Relaxed structures: Pnnm PtGe2(010) on P21/c MoO2(100)

5 cells of PtGe2(010) on 3 of MoO2(100), with [100] along [001]; the film is strained by −0.7% and −2.1% in the plane and +1.2% along its normal. The learned potential PET-MAD placed the film on the substrate, for up to three pairs of terminations. DFT then relaxed up to 6 Å on each side of the interface, with the rest of the substrate held and the rest of the film rigid, and the same atoms of each slab alone.

The interface (40 Ge, 36 Mo, 72 O and 20 Pt atoms), relaxed in r2SCAN+rVV10:
168
Lattice="0 5.6361 0 -14.5955 0 0 0 0 40.32" pbc="T T F"
O -13.486 2.232 7.167
O -8.62 2.232 7.167
O -3.755 2.232 7.167
O -13.269 5.053 7.168
O -8.404 5.053 7.168
O -3.539 5.053 7.168
Mo -14.432 0.651 7.913
Mo -9.567 0.651 7.913
Mo -4.702 0.651 7.913
Mo -12.32 3.469 7.912
Mo -7.455 3.469 7.912
Mo -2.59 3.469 7.912
O -11.071 1.947 8.378
O -6.206 1.947 8.378
O -1.341 1.947 8.378
O -10.821 4.765 8.376
O -5.956 4.765 8.376
O -1.091 4.765 8.376
O -13.52 1.069 9.528
O -8.655 1.069 9.528
O -3.79 1.069 9.528
O -13.237 3.888 9.524
O -8.372 3.888 9.524
O -3.507 3.888 9.524
Mo -12.087 2.322 10.087
Mo -7.222 2.322 10.087
Mo -2.357 2.322 10.087
Mo -9.805 5.139 10.084
Mo -4.939 5.139 10.084
Mo -0.074 5.139 10.084
O -11.189 0.657 10.844
O -6.324 0.657 10.844
O -1.459 0.657 10.844
O -10.701 3.472 10.842
O -5.836 3.472 10.842
O -0.971 3.472 10.842
O -13.121 2.28 11.874
O -8.256 2.28 11.874
O -3.39 2.28 11.874
O -13.636 5.097 11.875
O -8.771 5.097 11.875
O -3.906 5.097 11.875
Mo -12.201 0.596 12.668
Mo -7.336 0.596 12.668
Mo -2.471 0.596 12.668
Mo -14.557 3.414 12.668
Mo -9.692 3.414 12.668
Mo -4.827 3.414 12.668
O -10.796 1.85 13.233
O -5.931 1.85 13.233
O -1.065 1.85 13.233
O -11.097 4.668 13.233
O -6.232 4.668 13.233
O -1.367 4.668 13.233
O -13.228 1.037 14.305
O -8.363 1.037 14.305
O -3.498 1.037 14.305
O -13.53 3.855 14.305
O -8.665 3.855 14.305
O -3.8 3.855 14.305
Mo -9.768 2.291 14.87
Mo -4.903 2.291 14.87
Mo -0.038 2.291 14.87
Mo -12.125 5.109 14.87
Mo -7.26 5.109 14.87
Mo -2.395 5.109 14.87
O -10.673 0.587 15.622
O -5.812 0.591 15.63
O -0.949 0.589 15.616
O -11.207 3.419 15.623
O -6.338 3.42 15.641
O -1.48 3.418 15.643
O -13.649 2.241 16.679
O -8.771 2.233 16.685
O -3.91 2.258 16.7
O -13.115 5.084 16.672
O -8.238 5.065 16.687
O -3.374 5.085 16.695
Mo -9.677 0.543 17.426
Mo -14.586 0.571 17.438
Mo -12.23 3.389 17.415
Mo -4.833 0.578 17.461
Mo -7.346 3.366 17.466
Mo -2.48 3.378 17.474
O -11.117 1.789 17.95
O -6.252 1.788 17.979
O -1.397 1.775 17.958
O -10.777 4.616 17.992
O -5.903 4.619 18.028
O -1.029 4.608 18.005
O -13.57 1.003 19.106
O -8.703 0.979 19.108
O -3.838 1.035 19.144
O -13.206 3.835 19.053
O -8.401 3.823 19.071
O -3.441 3.866 19.137
Mo -12.128 2.213 19.522
Mo -7.338 2.234 19.63
Mo -2.408 2.233 19.651
Mo -9.885 5.097 19.653
Mo -4.988 5.129 19.678
Mo -0.095 5.102 19.661
O -11.136 0.64 20.273
O -6.303 0.601 20.329
O -1.413 0.557 20.343
O -0.775 3.284 20.29
O -5.829 3.379 20.326
O -10.928 3.461 20.407
Ge -8.433 3.234 21.954
Ge -2.947 3.207 22.047
Ge -0.137 3.275 22.056
Ge -5.732 3.311 22.169
Ge -11.454 3.486 22.258
Pt -13.282 5.101 22.678
Pt -9.763 5.113 22.897
Pt -4.256 5.142 22.868
Pt -1.522 5.159 22.944
Pt -7.054 5.201 22.986
Ge -11.542 1.238 23.534
Ge -14.524 1.364 23.616
Ge -5.662 1.412 23.696
Ge -2.85 1.449 23.737
Ge -8.593 1.487 23.689
Ge -13.017 4.287 25.072
Ge -10.117 4.285 25.19
Ge -4.242 4.296 25.231
Ge -1.365 4.295 25.222
Ge -7.202 4.304 25.25
Pt -14.466 2.418 25.909
Pt -11.578 2.357 25.89
Pt -8.664 2.395 25.992
Pt -5.714 2.428 25.955
Pt -2.795 2.369 26.018
Ge -13.033 0.492 26.742
Ge -10.113 0.522 26.788
Ge -4.281 0.536 26.813
Ge -1.314 0.536 26.806
Ge -7.183 0.555 26.814
Ge -14.481 3.358 28.27
Ge -11.562 3.358 28.27
Ge -8.643 3.358 28.27
Ge -5.724 3.358 28.27
Ge -2.804 3.358 28.27
Pt -13.023 5.221 29.111
Pt -10.104 5.221 29.111
Pt -7.184 5.221 29.111
Pt -4.265 5.221 29.111
Pt -1.346 5.221 29.111
Ge -14.48 1.49 29.893
Ge -11.561 1.49 29.893
Ge -8.642 1.49 29.893
Ge -5.723 1.49 29.893
Ge -2.804 1.49 29.893
Ge -13.019 4.307 31.472
Ge -10.1 4.307 31.472
Ge -7.181 4.307 31.472
Ge -4.262 4.307 31.472
Ge -1.343 4.307 31.472
Pt -14.483 2.371 32.166
Pt -11.564 2.371 32.166
Pt -8.645 2.371 32.166
Pt -5.726 2.371 32.166
Pt -2.806 2.371 32.166
Ge -13.023 0.527 33.17
Ge -10.104 0.527 33.17
Ge -7.185 0.527 33.17
Ge -4.266 0.527 33.17
Ge -1.347 0.527 33.17

The strained slab of Pnnm PtGe2(010) alone (40 Ge and 20 Pt atoms), relaxed in r2SCAN+rVV10:
60
Lattice="0 5.6361 0 -14.5955 0 0 0 0 25.6" pbc="T T F"
Ge -8.448 3.291 7.176
Ge -5.729 3.268 7.23
Ge -2.812 3.267 7.23
Ge -0.092 3.291 7.176
Ge -11.568 3.44 7.992
Pt -4.27 5.096 8.205
Pt -13.362 5.101 8.273
Pt -9.774 5.101 8.273
Pt -7.033 5.133 8.269
Pt -1.508 5.132 8.269
Ge -11.568 1.109 8.929
Ge -8.518 1.485 8.91
Ge -5.684 1.461 8.916
Ge -2.856 1.461 8.916
Ge -0.022 1.485 8.91
Ge -13.059 4.236 10.536
Ge -10.078 4.236 10.536
Ge -7.171 4.254 10.523
Ge -4.271 4.251 10.491
Ge -1.37 4.254 10.523
Pt -11.568 2.33 11.206
Pt -14.517 2.355 11.273
Pt -8.62 2.355 11.273
Pt -5.712 2.36 11.27
Pt -2.829 2.36 11.27
Ge -13.041 0.497 12.104
Ge -10.097 0.497 12.104
Ge -7.179 0.493 12.114
Ge -4.271 0.483 12.104
Ge -1.363 0.493 12.114
Ge -14.488 3.311 13.583
Ge -11.569 3.311 13.583
Ge -8.65 3.311 13.583
Ge -5.731 3.311 13.583
Ge -2.812 3.311 13.583
Pt -13.03 5.174 14.424
Pt -10.111 5.174 14.424
Pt -7.192 5.174 14.424
Pt -4.273 5.174 14.424
Pt -1.354 5.174 14.424
Ge -14.487 1.443 15.206
Ge -11.568 1.443 15.206
Ge -8.649 1.443 15.206
Ge -5.73 1.443 15.206
Ge -2.811 1.443 15.206
Ge -13.026 4.26 16.785
Ge -10.107 4.26 16.785
Ge -7.188 4.26 16.785
Ge -4.269 4.26 16.785
Ge -1.35 4.26 16.785
Pt -14.49 2.324 17.479
Pt -11.571 2.324 17.479
Pt -8.652 2.324 17.479
Pt -5.733 2.324 17.479
Pt -2.814 2.324 17.479
Ge -13.03 0.48 18.484
Ge -10.111 0.48 18.484
Ge -7.192 0.48 18.484
Ge -4.273 0.48 18.484
Ge -1.354 0.48 18.484
